Relaxed structures: Pnna BiNbO4(010) on Fd-3m MgAl2O4(111)

2 cells of BiNbO4(010) on 2 of MgAl2O4(111), with [100] along [1-10]; the film is strained by +0.4% and −0.9% in the plane and +0.5% along its normal. The learned potential PET-MAD placed the film on the substrate, for up to three pairs of terminations. DFT then relaxed up to 6 Å on each side of the interface, with the rest of the substrate held and the rest of the film rigid, and the same atoms of each slab alone.

The interface (32 Al, 16 Bi, 16 Mg, 16 Nb and 128 O atoms), relaxed in r2SCAN+rVV10:
208
Lattice="-2.8502 4.9368 0 -8.5507 -4.9368 0 0 0 56" pbc="T T F"
Al -5.713 3.282 7.215
Mg -5.799 -3.348 7.593
Mg -2.748 1.707 7.668
O -4.177 -2.411 8.015
O -2.879 -0.136 7.997
O -4.407 2.514 8.003
O -9.865 -2.407 8.34
O -7.181 -2.414 8.294
O -8.531 -0.075 8.298
O -5.688 0.008 8.331
O -2.866 4.926 8.323
Al -8.509 -3.26 9.195
Al -9.927 -0.804 9.194
Al -7.168 -0.848 9.164
Al -4.369 -0.79 9.301
Al -1.313 -0.759 9.328
Al -5.72 1.55 9.303
O -2.849 -1.643 10.089
O -8.523 -1.63 10.273
O -7.317 -4.224 10.422
O -5.647 -1.461 10.434
O -1.308 0.702 10.429
O -6.938 0.78 10.436
O -4.382 0.762 10.373
O -2.896 3.453 10.429
Mg -5.743 -3.316 11.003
Mg -2.808 1.669 11.052
Al -8.542 -4.932 11.604
Al -5.72 -0.011 11.625
Mg -2.849 -1.645 12.117
Mg -8.552 -1.647 12.166
O -8.551 -3.468 12.847
O -10.129 -0.734 12.847
O -6.972 -0.734 12.847
O -4.429 -0.734 12.847
O -1.272 -0.734 12.847
O -5.7 1.469 12.847
O -5.7 -3.291 12.972
O -2.85 1.646 12.972
Al -7.126 -4.114 13.948
Al -5.7 -1.646 13.948
Al -7.126 0.823 13.948
Al -4.275 0.823 13.948
Al -1.425 0.823 13.948
Al -2.85 3.291 13.948
O -5.7 0 14.924
O 0 0 14.924
O -6.972 -2.557 15.049
O -4.429 -2.557 15.049
O -8.551 0.177 15.049
O -2.85 0.177 15.049
O -4.122 2.38 15.049
O -1.578 2.38 15.049
Mg -8.551 -1.646 15.693
Mg -2.85 -1.646 15.693
Al -5.7 -3.291 16.275
Al -2.85 1.646 16.275
Mg -5.7 0 16.857
Mg 0 0 16.857
O -6.972 -4.026 17.501
O -5.701 -1.823 17.501
O -7.279 0.911 17.501
O -4.122 0.911 17.501
O -1.578 0.911 17.501
O -2.85 3.114 17.501
O -8.551 -1.646 17.626
O -2.85 -1.646 17.626
Al -7.126 -2.468 18.602
Al -4.275 -2.468 18.602
Al -8.551 0 18.602
Al -2.85 0 18.602
Al -4.275 2.468 18.602
Al -1.425 2.468 18.602
O -5.7 -3.291 19.578
O -2.85 1.646 19.578
O -8.551 -3.114 19.703
O -9.823 -0.911 19.703
O -7.279 -0.911 19.703
O -4.122 -0.911 19.703
O -1.578 -0.911 19.703
O -5.7 1.822 19.703
Mg -8.549 -4.935 20.373
Mg -5.702 -0.001 20.367
Al -8.566 -1.647 20.916
Al -5.687 3.288 20.923
Mg -8.557 1.64 21.506
Mg -2.841 1.643 21.523
O -9.831 -2.369 22.149
O -7.282 -2.377 22.104
O -8.542 -0.174 22.128
O -6.96 2.534 22.149
O -2.855 -0.185 22.168
O -4.421 2.547 22.18
O -5.666 0.004 22.342
O -0.034 -0.001 22.316
Al -7.185 -0.878 23.207
Al -4.23 -0.86 23.235
Al -8.568 -3.261 23.268
Al -9.97 -0.832 23.307
Al -1.42 -0.82 23.311
Al -5.675 1.671 23.261
O -8.537 -1.64 24.214
O -5.71 3.281 24.247
O -7.234 -4.144 24.254
O -5.677 -1.567 24.319
O -6.975 0.721 24.379
O -1.373 0.772 24.377
O -2.854 3.463 24.397
O -4.412 0.736 24.54
Mg -8.585 1.551 25.08
Al -5.763 -0.128 25.337
Mg -2.833 1.768 25.333
Bi -8.621 -4.766 26.04
Bi -6.335 2.905 26.704
O -5.602 -0.629 26.948
O -8.137 1.367 26.986
O -1.686 1.658 26.996
O -4.109 3.454 26.965
O -9.592 -0.741 28.146
O -7.75 -3.048 28.167
O -3.407 -0.676 28.346
O -5.351 1.703 28.324
Nb -9.606 -2.513 28.629
Nb -8.946 1.167 28.723
Nb -5.459 -0.12 28.855
Nb -4.413 3.613 28.959
O -7.247 0.048 29.347
O -5.426 -2.117 29.408
O -0.995 0.354 29.365
O -2.892 2.54 29.448
O -8.91 -2.333 30.591
O -4.679 0.149 30.64
O -9.513 0.607 30.603
O -5.189 3.144 30.697
Bi -8.486 -4.319 31.749
Bi -4.211 -1.851 31.749
Bi -7.998 -0.758 31.76
Bi -3.723 1.711 31.76
O -7.66 -2.738 32.919
O -9.787 -0.664 32.924
O -3.385 -0.27 32.919
O -5.512 1.804 32.924
O -6.545 -0.606 34.009
O -7.914 1.9 34.027
O -2.27 1.862 34.009
O -3.639 4.368 34.027
Nb -6.76 -2.658 34.693
Nb -10.322 -1.422 34.684
Nb -2.485 -0.19 34.693
Nb -6.047 1.046 34.684
O -8.636 -1.832 35.351
O -10.075 0.622 35.374
O -4.361 0.636 35.351
O -5.8 3.09 35.374
O -6.234 -1.897 36.456
O -1.958 0.571 36.456
O -6.944 0.973 36.46
O -2.668 3.442 36.46
Bi -8.718 -4.451 37.62
Bi -4.442 -1.983 37.62
Bi -7.778 -0.611 37.624
Bi -3.502 1.857 37.624
O -5.988 -0.7 38.788
O -8.115 1.364 38.786
O -1.712 1.769 38.788
O -3.839 3.832 38.786
O -7.857 -3.254 39.888
O -9.24 -0.758 39.883
O -3.582 -0.785 39.888
O -4.965 1.71 39.883
Nb -9.732 -2.415 40.554
Nb -5.456 0.053 40.554
Nb -9.019 1.287 40.559
Nb -4.744 3.755 40.559
O -5.686 -1.992 41.227
O -7.141 0.457 41.226
O -1.411 0.477 41.227
O -2.865 2.925 41.226
O -8.829 -2.345 42.328
O -4.553 0.124 42.328
O -9.543 0.535 42.327
O -5.267 3.004 42.327
Bi -8.486 -4.319 43.485
Bi -4.211 -1.851 43.485
Bi -7.998 -0.758 43.496
Bi -3.723 1.711 43.496
O -9.813 -0.7 44.601
O -5.537 1.768 44.601
O -7.673 -2.75 44.701
O -3.398 -0.282 44.701
O -6.455 -0.654 45.715
O -2.18 1.815 45.715
O -7.897 1.872 45.704
O -3.622 4.34 45.704
Nb -10.469 -1.425 46.358
Nb -6.194 1.043 46.358
Nb -6.744 -2.712 46.486
Nb -2.468 -0.243 46.486
O -8.637 -1.736 47.025
O -4.362 0.732 47.025
O -10.001 0.551 47.062
O -5.725 3.019 47.062
O -7.002 0.813 48.098
O -2.727 3.281 48.098
O -6.403 -1.977 48.243
O -2.128 0.491 48.243
Bi -8.022 -0.809 48.809
Bi -3.746 1.66 48.809

The strained slab of Pnna BiNbO4(010) alone (16 Bi, 16 Nb and 64 O atoms), relaxed in r2SCAN+rVV10:
96
Lattice="-2.8502 4.9368 0 -8.5507 -4.9368 0 0 0 35.84" pbc="T T F"
Bi -8.254 -4.478 6.867
Bi -3.978 -2.01 6.867
O -5.689 -0.772 7.322
O -1.414 1.696 7.321
O -8.081 1.386 7.421
O -3.806 3.854 7.421
O -9.599 -0.679 8.372
O -5.323 1.789 8.372
O -7.786 -3.236 8.546
O -3.51 -0.768 8.546
Nb -9.722 -2.443 9.008
Nb -5.447 0.025 9.008
Nb -8.826 1.226 9.194
Nb -4.551 3.694 9.194
O -5.588 -2.033 9.805
O -7.204 0.214 9.767
O -1.313 0.436 9.805
O -2.929 2.683 9.767
O -8.836 -2.331 10.829
O -4.561 0.137 10.829
O -9.523 0.537 10.939
O -5.248 3.005 10.939
Bi -8.49 -4.344 12.049
Bi -4.214 -1.875 12.049
Bi -8.002 -0.782 12.06
Bi -3.726 1.686 12.06
O -7.663 -2.763 13.219
O -9.79 -0.689 13.224
O -3.388 -0.294 13.219
O -5.515 1.779 13.224
O -6.548 -0.631 14.309
O -2.273 1.838 14.309
O -7.918 1.875 14.327
O -3.642 4.344 14.327
Nb -6.763 -2.683 14.993
Nb -10.326 -1.447 14.984
Nb -2.488 -0.214 14.993
Nb -6.05 1.021 14.984
O -8.639 -1.857 15.651
O -10.078 0.597 15.673
O -4.364 0.611 15.651
O -5.803 3.066 15.673
O -6.237 -1.922 16.756
O -1.961 0.547 16.756
O -6.947 0.949 16.76
O -2.672 3.417 16.76
Bi -8.721 -4.476 17.92
Bi -4.446 -2.007 17.92
Bi -7.781 -0.636 17.924
Bi -3.506 1.833 17.924
O -5.991 -0.724 19.088
O -8.118 1.339 19.086
O -1.715 1.744 19.088
O -3.842 3.808 19.086
O -7.86 -3.278 20.187
O -9.244 -0.783 20.183
O -3.585 -0.81 20.187
O -4.968 1.685 20.183
Nb -9.735 -2.44 20.854
Nb -5.46 0.029 20.854
Nb -9.022 1.262 20.859
Nb -4.747 3.731 20.859
O -5.689 -2.016 21.527
O -7.144 0.432 21.526
O -1.414 0.452 21.527
O -2.869 2.9 21.526
O -8.832 -2.369 22.628
O -4.557 0.099 22.628
O -9.546 0.511 22.627
O -5.27 2.979 22.627
Bi -8.49 -4.344 23.785
Bi -4.214 -1.875 23.785
Bi -8.002 -0.782 23.796
Bi -3.726 1.686 23.796
O -9.816 -0.725 24.901
O -5.541 1.744 24.901
O -7.676 -2.775 25.001
O -3.401 -0.306 25.001
O -6.458 -0.678 26.015
O -7.9 1.847 26.004
O -2.183 1.79 26.015
O -3.625 4.316 26.004
Nb -10.472 -1.45 26.658
Nb -6.197 1.018 26.658
Nb -6.747 -2.736 26.786
Nb -2.471 -0.268 26.786
O -8.64 -1.761 27.325
O -4.365 0.708 27.325
O -10.004 0.526 27.361
O -5.728 2.994 27.361
O -7.005 0.788 28.398
O -2.73 3.256 28.398
O -6.406 -2.002 28.543
O -2.131 0.467 28.543
Bi -8.025 -0.833 29.109
Bi -3.75 1.635 29.109
